Relaxed structures from a DFT study of interstitial H near the interface of amorphous HfO2 on amorphous Al2O3

They can include metastable forms and reference structures, such as a clean host or a free molecule. Learned potentials proposed many of the starting structures, and made any amorphous part.

A periodic cell (Al52HHf40O158, net moment 1 μB), relaxed in r2SCAN:
251
Lattice="11 0 0 0 11 0 0 0 23.3476" pbc="T T T"
Al 7.745 5.659 -0.001
Al 1.707 1.861 0.125
O 0.797 4.512 0.127
Hf -0.001 6.577 0.182
Hf 4.871 2.367 0.463
O 3.764 5.58 0.537
Hf 1.283 9.506 0.461
O 2.423 0.272 0.587
O 9.754 2.997 0.61
O 7.05 7.193 0.649
Hf 8.239 1.766 0.803
Hf 4.392 10.066 1.034
O 1.693 7.573 1.129
O 10.046 8.272 1.145
Hf 7.978 8.912 1.132
O 4.383 7.945 1.315
O 8.633 10.92 1.454
O 7.519 4.956 1.617
O 1.145 2.078 1.785
O 6.287 9.867 1.805
O 5.131 3.858 1.934
Hf 5.329 5.934 1.883
O 4.433 1.306 2.045
O 10.193 5.692 2.007
Hf 0.085 3.849 2.218
O 1.004 9.786 2.47
O 7.079 1.773 2.557
Hf 2.454 0.824 2.896
O 3.606 10.126 2.911
Hf 2.828 8.184 3
O 1.663 4.496 3.067
Hf 10.649 8.279 3.149
O 8.393 9.027 3.182
O 3.869 6.427 3.294
Hf 8.409 5.277 3.354
Hf 7.349 10.91 3.384
O 6.595 6.496 3.507
O 9.574 3.528 3.587
Hf 5.321 2.737 3.662
O 1.186 7.175 3.696
O 3.52 1.953 4.211
O 9.401 6.97 4.207
O 7.092 3.971 4.343
O 8.971 0.57 4.464
O 1.28 0.93 4.505
O 4.511 4.357 4.558
Hf 2.584 5.333 4.588
Hf 7.434 7.958 4.762
O 6.342 9.782 4.753
O 3.146 8.535 4.973
O 10.75 9.165 4.965
O 6.455 1.567 5.105
Hf 8.404 2.515 5.062
Hf 10.771 0.112 5.493
O 1.92 3.621 5.585
Hf 5.677 5.606 5.685
O 7.712 6.077 5.779
O 5.723 7.63 5.881
Hf 4.573 9.323 5.99
O 4.144 0.309 6.084
Hf 2.618 1.722 6.145
O 10.028 5.127 6.141
O 1.289 6.13 6.068
Hf 10.486 7.233 6.113
O 10.267 2.097 6.179
O 8.566 8.63 6.241
O 3.781 5.919 6.484
O 1.399 0.063 6.859
O 8.078 3.199 6.909
O 4.347 2.864 6.987
Hf 0.625 4.193 7.006
Hf 5.641 1.265 7.162
O 0.873 8.258 7.337
O 9.882 10.647 7.408
O 7.717 0.845 7.466
Hf 8.4 5.132 7.5
O 6.255 5.043 7.554
Hf 7.89 9.858 7.591
Hf 2.518 7.011 7.665
O 5.851 10.159 7.687
O 1.574 2.487 7.843
O 3.666 8.746 7.832
O 9.556 6.953 7.88
Hf 9.408 1.823 8.079
O 10.047 3.828 8.419
O 1.465 5.385 8.413
Hf 0.623 9.98 8.38
Hf 4.869 4.052 8.64
O 3.829 0.831 8.656
O 5.985 2.362 8.916
O 4.099 5.922 9.301
O 10.973 0.855 9.371
O 8.378 9.275 9.383
Hf 4.257 9.966 9.407
Hf 2.183 1.693 9.62
O 8.354 5.496 9.554
O 3.164 3.543 9.685
O 2.104 10.374 9.762
O 2.221 7.348 9.931
Hf 9.418 7.354 9.879
O 10.975 8.7 9.929
O 8.826 2.196 9.989
O 5.777 8.471 9.995
Hf 2.162 5.257 10.289
O 5.834 10.96 10.417
Hf 9.565 4.065 10.512
O 0.772 3.795 10.553
O 5.606 3.998 10.778
Hf 5.587 1.905 10.868
Hf 4.518 7.164 10.854
O 10.517 6.057 11.008
Hf 7.218 9.612 11.067
O 3.7 1.522 11.245
O 3.631 8.988 11.232
Hf 10.162 0.855 11.292
Hf 1.512 8.911 11.352
O 8.358 7.881 11.507
O 1.261 1.455 11.591
O 8.218 0.28 11.765
O 8.231 4.44 12.043
Al 6.5 4.764 12.044
O 3.195 5.959 11.993
O 6.119 6.504 12.016
O 10.142 2.709 12.108
O 10.956 10.125 12.093
Al 0.85 3.184 12.223
Al 2.722 1.214 12.722
O 6.449 2.079 12.694
Al 10.727 6.278 12.769
O 1.097 7.456 12.822
Al 7.458 7.329 12.974
O 6.794 9.089 13
O 0.615 4.777 13.102
O 2.104 10.454 13.204
Al 8.097 1.328 13.323
O 2.224 2.914 13.355
O 4.225 0.633 13.644
O 9.048 6.33 13.573
Al 2.718 6.614 13.599
O 9.802 0.73 13.667
O 6.567 4.588 13.842
Al 0.314 10.664 13.854
Al 8.355 4.53 13.957
O 3.516 8.195 13.979
Al 5.602 1.538 14.181
O 8.611 2.801 14.291
Al 3.552 10.011 14.253
O 6.998 0.47 14.525
O 4.357 5.865 14.457
Al 1.515 4.088 14.67
O 6.726 7.271 14.732
Al 6.8 9.709 14.664
O 0.842 1.186 14.884
Al 10.201 2.102 14.905
O 1.951 5.838 15.04
Al 4.872 7.527 14.995
Al 5.354 4.601 15.098
O 10.791 9.61 15.177
O 10.826 3.787 15.341
O 5.15 9.477 15.295
O 5.196 2.797 15.366
O 8.2 9.146 15.589
O 8.426 5.156 15.812
O 3.031 10.791 15.774
Al 8.182 7.278 15.871
Al 2.164 1.334 16.038
O 2.408 3.183 15.967
O 9.954 7.061 16.205
O 9.607 1.173 16.293
Al 9.303 10.377 16.317
Al 10.248 5.168 16.42
Al 0.043 8.434 16.47
O 4.25 7.318 16.661
Al 2.344 6.292 16.762
O 5.817 4.865 16.854
Al 4.287 10.316 17.017
Al 5.481 2.388 17.132
O 1.62 7.938 17.115
O 5.279 0.718 17.292
O 7.231 2.819 17.318
Al 7.575 4.621 17.294
O 0.768 5.528 17.267
Al 8.457 1.588 17.524
O 7.309 7.137 17.455
O 10.346 9.689 17.603
O 7.968 10.912 17.574
O 2.454 1.549 17.748
Al 2.558 3.383 17.753
Al 5.568 7.612 17.796
O 3.199 5.173 17.873
O 9.713 4.348 17.98
O 5.46 9.327 18.031
O 2.895 10.114 18.22
O 4.397 3.146 18.398
Al 4.891 4.96 18.441
Al 2.071 8.68 18.656
Al 6.836 10.217 18.694
O 1.222 3.561 18.915
Al 0.233 5.041 18.904
O 7.653 5.051 19.021
O 9.111 1.978 19.079
O 5.314 6.561 19.155
Al 7.964 6.909 19.233
Al 10.673 10.389 19.208
Al 2.611 0.562 19.284
O 9.692 6.778 19.442
O 7.594 8.798 19.481
O 0.775 0.694 19.602
Al 8.903 3.768 19.552
O 0.633 8.975 19.657
O 1.095 6.234 19.922
O 3.041 7.932 19.885
O 6.681 0.421 20.074
O 5.36 4.423 20.238
O 2.688 2.05 20.327
Al 0.909 2.417 20.256
O 9.362 10.68 20.322
Al 3.958 3.221 20.407
Al 10.938 7.512 20.378
Al 8.255 1.242 20.501
O 3.737 10.705 20.531
O 10.422 3.866 20.608
Al 2.672 6.347 20.739
O 7.87 3.018 20.814
Al 5.678 6.07 20.987
O 7.239 6.914 20.977
O 2.996 4.586 21.114
Al 3.928 8.937 21.088
Al 7.153 8.648 21.178
Al 5.26 0.319 21.263
O 5.087 2.257 21.41
O 5.611 9.392 21.458
Al 6.42 3.484 21.581
O 4.307 7.001 21.684
Al 9.404 10.43 22.048
O 0.592 2.217 22.106
O 10.832 7.961 22.072
H 0.188 0.679 22.338
O 8.549 0.957 22.271
O 6.349 5.061 22.406
O 1.926 6.418 22.383
O 8.231 9.222 22.448
Al 10.406 3.784 22.454
O 9.408 5.401 22.712
O 3.058 9.009 22.691
O 0.013 10.747 22.672
Al 2.557 4.704 22.897
O 5.156 0.42 23.05
O 6.761 2.721 23.237
O 3.035 2.993 23.258
Al 3.295 7.25 23.34

A periodic cell (Al52HHf40O158, charge +1), relaxed in r2SCAN:
251
Lattice="11 0 0 0 11 0 0 0 23.3476" pbc="T T T"
Al 3.284 7.314 0.006
O 0.764 4.615 0.101
Hf 10.952 6.656 0.177
O 2.463 0.486 0.441
Hf 4.774 2.323 0.458
O 9.719 3.075 0.51
O 3.701 5.629 0.562
O 7.032 7.271 0.634
Hf 1.363 9.802 0.601
Hf 8.199 1.881 0.873
Hf 4.573 10.063 0.98
O 1.643 7.788 1.131
O 9.931 8.223 1.113
Hf 7.996 8.966 1.15
O 4.405 7.915 1.358
O 8.489 10.997 1.496
O 7.484 5.008 1.603
O 1.095 2.137 1.708
O 5.06 3.814 1.948
Hf 5.354 5.908 1.851
O 4.481 1.143 2.032
O 10.207 5.748 1.965
O 6.263 9.819 1.957
Hf 0.076 3.914 2.163
O 3.112 9.992 2.359
O 0.604 10.104 2.425
O 7.113 1.855 2.64
Hf 2.392 0.923 2.805
O 1.632 4.526 3.086
Hf 2.911 8.022 3.054
Hf 10.64 8.403 3.122
O 8.444 9.082 3.199
O 3.921 6.32 3.339
Hf 8.409 5.32 3.351
Hf 7.394 10.969 3.446
O 9.565 3.559 3.52
O 6.608 6.531 3.485
Hf 5.36 2.727 3.685
O 1.196 7.29 3.696
O 3.545 1.923 4.153
O 9.426 6.995 4.171
O 7.106 4.014 4.354
O 9.021 0.615 4.473
O 1.327 0.945 4.486
O 4.543 4.288 4.643
Hf 2.634 5.194 4.655
Hf 7.476 7.972 4.764
O 3.315 8.774 4.802
O 6.446 9.817 4.853
O 10.764 9.174 4.983
O 6.51 1.575 5.117
Hf 8.448 2.561 5.06
Hf 10.817 0.122 5.474
O 1.944 3.543 5.594
Hf 5.718 5.605 5.692
O 7.748 6.08 5.762
O 5.764 7.631 5.876
O 1.312 6.072 6.046
O 4.225 0.319 6.073
O 10.037 5.08 6.102
Hf 10.518 7.202 6.081
Hf 4.666 9.334 6.065
Hf 2.666 1.667 6.158
O 10.309 2.121 6.182
O 8.62 8.585 6.257
O 3.799 5.975 6.442
O 1.442 0.03 6.832
O 8.088 3.187 6.913
O 4.38 2.854 7.02
Hf 0.621 4.14 7.005
Hf 5.689 1.273 7.197
O 0.916 8.229 7.307
O 9.918 10.644 7.384
O 7.753 0.835 7.492
Hf 8.427 5.12 7.497
O 6.27 5.042 7.551
Hf 7.933 9.848 7.575
Hf 2.525 6.973 7.698
O 5.888 10.154 7.721
O 1.598 2.443 7.839
O 3.682 8.725 7.827
O 9.624 6.898 7.866
Hf 9.445 1.802 8.086
O 10.063 3.817 8.418
O 1.49 5.329 8.402
Hf 0.65 9.953 8.368
O 3.85 0.806 8.648
Hf 4.904 4.035 8.679
O 6.022 2.344 8.953
O 4.114 5.906 9.298
O 10.992 0.822 9.367
O 8.395 9.244 9.36
Hf 4.274 9.944 9.426
O 8.369 5.479 9.546
Hf 2.203 1.671 9.626
O 3.181 3.524 9.686
O 2.122 10.351 9.752
O 2.214 7.312 9.916
Hf 9.44 7.326 9.865
O 10.992 8.685 9.907
O 8.862 2.176 9.989
O 5.788 8.449 10.002
Hf 2.165 5.227 10.298
O 5.839 10.933 10.438
O 0.784 3.758 10.547
Hf 9.573 4.045 10.524
O 5.603 3.974 10.799
Hf 5.603 1.874 10.899
Hf 4.537 7.135 10.866
O 10.537 6.033 11.001
Hf 7.242 9.588 11.06
O 3.71 1.496 11.242
O 3.633 8.952 11.229
Hf 10.18 0.836 11.294
Hf 1.518 8.885 11.352
O 8.377 7.855 11.489
O 1.277 1.429 11.593
O 8.234 0.261 11.761
O 8.23 4.407 12.045
O 3.204 5.941 11.995
O 6.135 6.478 12.022
O 10.159 2.69 12.12
Al 6.499 4.736 12.067
O 10.973 10.102 12.088
Al 0.869 3.158 12.225
Al 2.739 1.187 12.726
O 6.465 2.051 12.715
Al 10.739 6.256 12.767
O 1.107 7.437 12.821
Al 7.482 7.305 12.966
O 6.822 9.066 12.989
O 0.653 4.763 13.085
O 2.123 10.426 13.207
Al 8.111 1.292 13.335
O 2.242 2.887 13.361
O 4.252 0.602 13.628
O 9.057 6.302 13.556
Al 2.723 6.584 13.612
O 9.817 0.7 13.675
O 6.561 4.545 13.856
Al 0.334 10.639 13.856
Al 8.354 4.497 13.964
O 3.537 8.163 13.984
Al 5.622 1.5 14.201
O 8.616 2.767 14.302
Al 3.575 9.986 14.252
O 7.016 0.427 14.535
O 4.356 5.814 14.476
Al 1.522 4.068 14.667
O 6.734 7.263 14.724
Al 6.818 9.66 14.664
O 0.864 1.163 14.883
Al 10.216 2.078 14.904
Al 4.879 7.48 15.004
Al 5.361 4.551 15.128
O 1.936 5.82 15.059
O 10.809 9.583 15.171
O 10.828 3.77 15.311
O 5.165 9.459 15.305
O 5.216 2.735 15.416
O 8.215 9.121 15.606
O 8.409 5.146 15.789
O 3.082 10.802 15.77
Al 8.189 7.241 15.87
Al 2.189 1.328 16.034
O 2.4 3.178 15.983
O 9.967 7.021 16.178
O 9.653 1.165 16.317
Al 9.317 10.366 16.313
Al 10.232 5.126 16.407
Al 0.044 8.398 16.456
O 4.263 7.287 16.667
Al 2.287 6.225 16.794
O 5.845 4.821 16.875
Al 4.334 10.278 17
O 1.608 7.883 17.135
Al 5.508 2.342 17.191
Al 7.631 4.571 17.313
O 0.724 5.44 17.312
O 5.333 0.662 17.406
O 7.256 2.772 17.394
O 7.31 7.111 17.454
Al 8.535 1.588 17.577
O 10.361 9.662 17.588
O 8.027 10.912 17.599
O 2.504 1.538 17.746
Al 2.54 3.372 17.776
Al 5.574 7.575 17.792
O 9.585 4.251 17.905
O 3.193 5.142 17.9
O 5.484 9.282 18.029
O 2.936 10.079 18.195
O 4.413 3.131 18.436
Al 4.91 4.935 18.451
Al 2.1 8.661 18.644
Al 6.831 10.229 18.657
O 1.166 3.498 18.943
Al 0.137 4.974 18.966
O 7.605 5.033 19.052
O 9.183 1.927 19.167
O 5.305 6.548 19.172
O 9.693 6.734 19.248
Al 7.952 6.896 19.21
Al 10.701 10.38 19.168
Al 2.702 0.525 19.253
O 7.62 8.809 19.475
O 0.863 0.619 19.56
Al 8.824 3.749 19.577
O 0.64 8.947 19.63
O 1.111 6.211 19.885
O 3.041 7.966 19.929
O 6.744 0.385 20.086
Al 0.988 2.29 20.218
Al 10.915 7.444 20.2
O 2.743 2.013 20.329
O 5.367 4.418 20.285
Al 3.965 3.238 20.437
O 9.492 10.598 20.432
O 10.269 4.194 20.531
O 3.813 10.693 20.514
Al 8.34 1.137 20.567
Al 2.661 6.38 20.741
O 7.901 2.953 20.903
Al 5.682 6.085 20.995
O 7.26 6.933 20.981
O 2.987 4.628 21.128
Al 3.964 8.948 21.128
Al 5.322 0.329 21.248
Al 7.179 8.674 21.17
O 5.084 2.255 21.45
O 5.646 9.391 21.526
Al 6.43 3.483 21.632
O 4.309 7.03 21.712
O 10.545 7.962 21.848
Al 9.918 9.653 21.881
O 0.518 2.437 21.953
Al 10.37 3.906 22.349
O 8.29 0.909 22.361
O 6.353 5.094 22.425
O 1.882 6.549 22.379
O 8.25 9.327 22.446
H 8.133 10.962 22.547
O 9.392 5.518 22.723
O 3.18 9.106 22.801
O 0.025 10.549 22.812
Al 2.524 4.756 22.895
O 5.29 0.416 23.043
O 2.966 3.045 23.245
Al 1.557 1.939 23.322
O 6.673 2.776 23.332
Al 7.733 5.747 23.336

A periodic cell (Al52HHf40O158, charge +1), relaxed in r2SCAN:
251
Lattice="11 0 0 0 11 0 0 0 23.3476" pbc="T T T"
Al 3.295 7.252 0.025
Al 1.736 1.821 0.127
O 0.786 4.469 0.088
Hf 0.035 6.58 0.239
Hf 1.173 9.595 0.355
O 2.414 0.238 0.511
Hf 4.87 2.349 0.473
O 9.741 2.987 0.592
O 3.755 5.565 0.564
O 7.013 7.212 0.647
Hf 8.213 1.761 0.784
Hf 4.51 10.047 0.993
Hf 7.996 8.907 1.114
O 1.686 7.685 1.151
O 9.956 8.166 1.168
O 4.396 7.909 1.34
O 8.594 10.914 1.436
O 7.497 4.976 1.599
O 1.175 2.065 1.776
Hf 5.382 5.895 1.853
O 6.283 9.838 1.853
O 4.408 1.179 1.999
O 5.115 3.806 1.957
O 10.186 5.605 1.978
Hf 0.091 3.813 2.232
O 0.771 9.978 2.308
O 7.03 1.741 2.521
O 3.372 9.961 2.644
Hf 2.406 0.769 2.85
O 1.651 4.525 3.074
Hf 2.884 8.008 3.084
Hf 10.625 8.434 3.141
O 8.415 9.057 3.189
Hf 8.436 5.272 3.343
O 3.916 6.312 3.333
Hf 7.375 10.915 3.415
O 6.609 6.479 3.498
O 9.586 3.504 3.586
Hf 5.341 2.666 3.67
O 1.134 7.286 3.689
O 3.54 1.856 4.176
O 9.423 6.978 4.158
O 7.112 3.949 4.329
O 9.004 0.59 4.455
O 1.3 0.887 4.497
O 4.548 4.248 4.622
Hf 2.656 5.159 4.651
Hf 7.47 7.937 4.752
O 6.371 9.759 4.765
O 3.225 8.551 4.952
O 10.747 9.198 4.99
O 6.5 1.524 5.085
Hf 8.426 2.521 5.082
Hf 10.785 0.13 5.512
O 1.928 3.51 5.577
Hf 5.729 5.566 5.674
O 7.76 6.037 5.743
O 5.773 7.59 5.889
O 1.335 6.061 6.03
Hf 4.644 9.281 6.044
O 4.202 0.262 6.075
O 10.059 5.082 6.115
Hf 10.537 7.183 6.066
Hf 2.662 1.639 6.156
O 10.299 2.104 6.202
O 8.593 8.591 6.239
O 3.82 5.885 6.469
O 1.433 0.023 6.852
O 8.089 3.177 6.926
O 4.377 2.818 6.994
Hf 0.633 4.124 7.005
Hf 5.671 1.231 7.188
O 0.917 8.216 7.301
O 9.91 10.628 7.414
O 7.745 0.817 7.462
O 6.289 5.022 7.543
Hf 8.438 5.115 7.495
Hf 7.931 9.827 7.587
Hf 2.542 6.964 7.666
O 5.89 10.12 7.701
O 1.607 2.436 7.842
O 3.7 8.699 7.845
O 9.616 6.913 7.854
Hf 9.425 1.796 8.103
O 10.069 3.807 8.421
O 1.498 5.327 8.387
Hf 0.65 9.934 8.372
O 3.86 0.788 8.64
Hf 4.9 4.026 8.642
O 6.015 2.333 8.926
O 4.128 5.894 9.29
O 10.993 0.822 9.372
O 8.404 9.24 9.376
Hf 4.284 9.93 9.424
O 8.375 5.481 9.542
Hf 2.211 1.657 9.621
O 3.193 3.51 9.675
O 2.126 10.345 9.752
O 2.22 7.305 9.898
Hf 9.436 7.323 9.864
O 10.996 8.675 9.915
O 8.843 2.178 9.994
O 5.805 8.447 10.003
Hf 2.186 5.225 10.276
O 5.856 10.934 10.423
Hf 9.584 4.049 10.522
O 0.791 3.778 10.552
O 5.627 3.976 10.778
Hf 5.612 1.88 10.876
Hf 4.556 7.125 10.851
O 10.528 6.035 11.005
Hf 7.251 9.59 11.067
O 3.723 1.49 11.237
O 3.642 8.939 11.219
Hf 10.191 0.831 11.296
Hf 1.525 8.879 11.342
O 8.386 7.855 11.501
O 1.286 1.437 11.588
O 8.242 0.263 11.765
O 8.25 4.424 12.048
O 3.212 5.941 11.977
O 6.146 6.476 12.019
O 10.164 2.69 12.106
Al 6.518 4.733 12.056
O 10.985 10.103 12.094
Al 0.873 3.166 12.223
Al 2.746 1.201 12.722
O 6.477 2.074 12.696
Al 10.742 6.259 12.766
O 1.114 7.436 12.807
Al 7.487 7.308 12.972
O 6.825 9.071 12.995
O 0.627 4.758 13.103
O 2.128 10.451 13.219
Al 8.126 1.317 13.323
O 2.247 2.902 13.353
O 4.257 0.622 13.634
O 9.069 6.309 13.579
Al 2.74 6.606 13.58
O 9.829 0.719 13.667
O 6.582 4.559 13.856
Al 0.339 10.653 13.861
Al 8.374 4.518 13.97
O 3.535 8.188 13.966
Al 5.627 1.53 14.178
O 8.638 2.79 14.293
Al 3.582 10.007 14.258
O 4.379 5.854 14.435
O 7.021 0.463 14.526
Al 1.528 4.096 14.667
O 6.746 7.258 14.728
Al 6.816 9.701 14.655
O 0.861 1.185 14.889
Al 10.226 2.1 14.908
O 1.979 5.846 15.024
Al 4.892 7.518 14.975
Al 5.35 4.578 15.094
O 10.807 9.609 15.187
O 5.168 9.465 15.283
O 5.206 2.766 15.388
O 10.844 3.791 15.358
O 8.209 9.149 15.595
O 8.442 5.141 15.834
O 3.071 10.817 15.779
Al 8.187 7.294 15.88
Al 2.18 1.349 16.036
O 2.433 3.193 15.959
O 9.951 7.068 16.222
O 9.628 1.178 16.299
Al 9.311 10.383 16.322
Al 10.261 5.182 16.426
Al 0.049 8.436 16.484
O 4.235 7.299 16.636
Al 2.401 6.332 16.735
O 5.792 4.877 16.85
Al 4.269 10.333 17.048
O 1.633 7.962 17.134
Al 5.492 2.37 17.157
O 0.808 5.571 17.224
O 7.234 2.841 17.315
Al 7.532 4.654 17.286
O 5.323 0.693 17.393
O 7.29 7.138 17.448
Al 8.463 1.606 17.508
O 10.343 9.689 17.612
O 7.97 10.933 17.564
O 2.478 1.566 17.749
Al 2.583 3.4 17.737
Al 5.548 7.606 17.783
O 3.201 5.185 17.876
O 9.793 4.414 18.042
O 5.415 9.312 18.021
O 2.876 10.137 18.243
O 4.403 3.151 18.408
Al 4.883 4.965 18.45
Al 6.769 10.276 18.642
Al 2.051 8.703 18.683
Al 0.314 5.091 18.845
O 1.244 3.594 18.894
O 7.667 5.076 19.006
O 9.1 2.018 19.066
O 5.29 6.573 19.156
Al 7.943 6.956 19.231
Al 10.646 10.405 19.21
Al 2.592 0.585 19.296
O 9.653 6.888 19.502
O 7.527 8.846 19.455
O 0.747 0.728 19.569
Al 8.925 3.801 19.551
O 0.623 9.013 19.694
O 3.009 7.96 19.931
O 1.068 6.254 19.959
O 6.652 0.454 20.058
Al 0.871 2.443 20.196
O 5.347 4.44 20.248
O 2.65 2.078 20.341
O 9.335 10.722 20.316
Al 3.939 3.236 20.416
Al 10.926 7.555 20.43
Al 8.228 1.275 20.477
O 3.715 10.729 20.563
O 10.447 3.769 20.671
O 7.865 3.064 20.812
Al 2.657 6.367 20.773
Al 5.66 6.097 20.988
O 7.213 6.95 20.973
O 2.983 4.603 21.125
Al 3.91 8.96 21.124
Al 7.135 8.689 21.157
Al 5.26 0.342 21.253
O 5.066 2.274 21.426
O 5.591 9.412 21.497
Al 6.406 3.51 21.583
O 4.288 7.017 21.706
Al 9.377 10.48 22.048
O 0.586 2.068 22.11
O 10.915 7.991 22.14
H 0.15 1.143 22.205
O 8.483 0.987 22.253
O 6.334 5.092 22.411
O 1.929 6.416 22.434
O 8.224 9.235 22.436
Al 10.317 3.866 22.481
O 9.399 5.457 22.7
O 10.927 10.743 22.723
O 3.088 9.034 22.775
Al 2.558 4.695 22.906
O 5.237 0.426 23.047
O 6.742 2.757 23.243
O 3.031 2.976 23.247
Al 7.734 5.703 23.33
